Relaxed surfaces of NaCsPdP2 (Cmcm)

Miller indices refer to the conventional cell with roughly a = 6.8 Å, b = 12.6 Å, c = 6.0 Å. A slab's termination, or an adsorbate's site, needn't be the most stable one. Unless it was free, the lattice is the bulk crystal's, which may come from another functional.

A (110) slab (6 Cs, 6 Na, 12 P and 6 Pd atoms), relaxed in r2SCAN+rVV10:
30
Lattice="5.9052 0 0 0 7.1139 0 0 0 32.9512" pbc="T T F"
Cs 1.476 0.788 8.102
P 1.476 4.252 8.887
Na 4.429 5.387 9.427
P 4.429 1.343 10.169
Pd 0.019 3.201 10.539
Pd 2.934 3.201 10.539
P 1.476 5.086 10.876
Na 1.476 0.881 11.814
P 4.429 2.254 12.154
Cs 4.429 5.844 12.935
Cs 1.476 3.649 14.103
P 1.476 0.086 14.799
Na 4.429 1.515 15.217
P 4.429 4.432 16.227
Pd 0 6.315 16.476
Pd 2.953 6.315 16.476
P 1.476 1.084 16.724
Na 1.476 4.001 17.735
P 4.429 5.431 18.152
Cs 4.429 1.868 18.848
Cs 1.476 6.786 20.016
P 1.476 3.263 20.797
Na 4.429 4.635 21.137
P 4.429 0.43 22.076
Pd 2.971 2.315 22.412
Pd 5.886 2.315 22.412
P 1.476 4.173 22.782
Na 1.476 0.129 23.524
P 4.429 1.265 24.065
Cs 4.429 4.728 24.849

A (130) slab (6 Cs, 6 Na, 12 P and 6 Pd atoms), relaxed in r2SCAN+rVV10:
30
Lattice="5.9052 0 0 0 11.8515 0 0 0 27.9343" pbc="T T F"
Na 4.429 5.1 8.07
P 1.476 5.07 8.469
Cs 1.476 1.755 9.594
P 1.476 6.835 9.679
Pd 0.03 5.091 10.437
Pd 2.922 5.091 10.437
Cs 4.429 8.67 10.811
P 4.429 3.324 11.082
Na 4.429 0.616 12.091
P 1.476 10.976 12.056
P 4.429 5.166 12.285
Na 1.476 3.818 12.729
Cs 1.476 7.375 13.106
P 1.476 0.847 13.385
Pd 0 10.893 13.967
Pd 2.953 10.893 13.967
P 4.429 9.086 14.549
Cs 4.429 2.558 14.829
Na 4.429 6.115 15.205
P 1.476 4.767 15.649
Na 1.476 9.317 15.843
P 4.429 10.809 15.878
P 1.476 6.609 16.852
Cs 1.476 1.263 17.123
Pd 2.983 4.842 17.497
Pd 5.875 4.842 17.497
P 4.429 3.098 18.255
Cs 4.429 8.179 18.34
P 4.429 4.863 19.466
Na 1.476 4.834 19.864

A (350) slab (14 Cs, 14 Na, 28 P and 14 Pd atoms), relaxed in r2SCAN+rVV10 with the first 30 atoms held:
70
Lattice="5.9052 0 0 0 25.2027 0 0 0 30.0831" pbc="T T F"
P 1.476 8.338 13.147
P 1.476 25.183 13.197
Na 4.429 1.5 13.295
Pd 0 6.454 13.373
Pd 2.953 6.454 13.373
Cs 4.429 16.522 13.385
Cs 1.476 21.589 13.361
Na 1.476 11.407 13.45
P 4.429 12.927 13.549
P 4.429 4.57 13.598
P 1.476 1.422 14.816
P 1.476 18.268 14.865
Cs 1.476 14.673 15.03
Na 4.429 19.788 14.964
Pd 0 24.741 15.042
Pd 2.953 24.741 15.042
Na 1.476 4.492 15.119
Cs 4.429 9.606 15.053
P 4.429 6.011 15.218
P 4.429 22.857 15.267
P 1.476 11.353 16.534
P 1.476 19.709 16.485
Na 4.429 12.872 16.633
Cs 4.429 2.691 16.722
Cs 1.476 7.758 16.699
Pd 0 17.826 16.71
Pd 2.953 17.826 16.71
Na 1.476 22.779 16.788
P 4.429 15.942 16.936
P 4.429 24.299 16.886
Na 4.429 20.798 7.773
P 1.476 20.685 8.152
Cs 1.476 17.172 8.29
P 1.476 22.015 9.831
Cs 1.476 10.421 9.931
P 1.476 13.924 9.864
Pd 0.029 20.132 10.04
Pd 2.924 20.132 10.04
Na 4.429 15.196 10.137
P 4.429 18.248 10.161
Cs 4.429 23.371 11.423
P 1.476 6.974 11.487
Cs 1.476 3.515 11.598
P 1.476 15.263 11.556
Pd 0.019 13.363 11.73
Pd 2.934 13.363 11.73
Na 4.429 8.331 11.799
Na 1.476 18.289 11.835
P 4.429 19.69 11.832
P 4.429 11.486 11.889
Na 4.429 5.991 18.248
P 1.476 12.793 18.194
P 1.476 4.589 18.251
Na 1.476 15.948 18.284
Pd 2.972 10.917 18.353
Pd 5.886 10.917 18.353
P 4.429 9.017 18.527
Cs 4.429 20.764 18.485
P 4.429 17.306 18.596
Cs 1.476 0.909 18.66
P 1.476 6.031 19.922
Na 1.476 9.083 19.946
Pd 2.981 4.147 20.043
Pd 5.877 4.147 20.043
P 4.429 10.355 20.219
Cs 4.429 13.858 20.152
P 4.429 2.265 20.252
Cs 4.429 7.107 21.793
P 4.429 3.594 21.931
Na 1.476 3.482 22.31
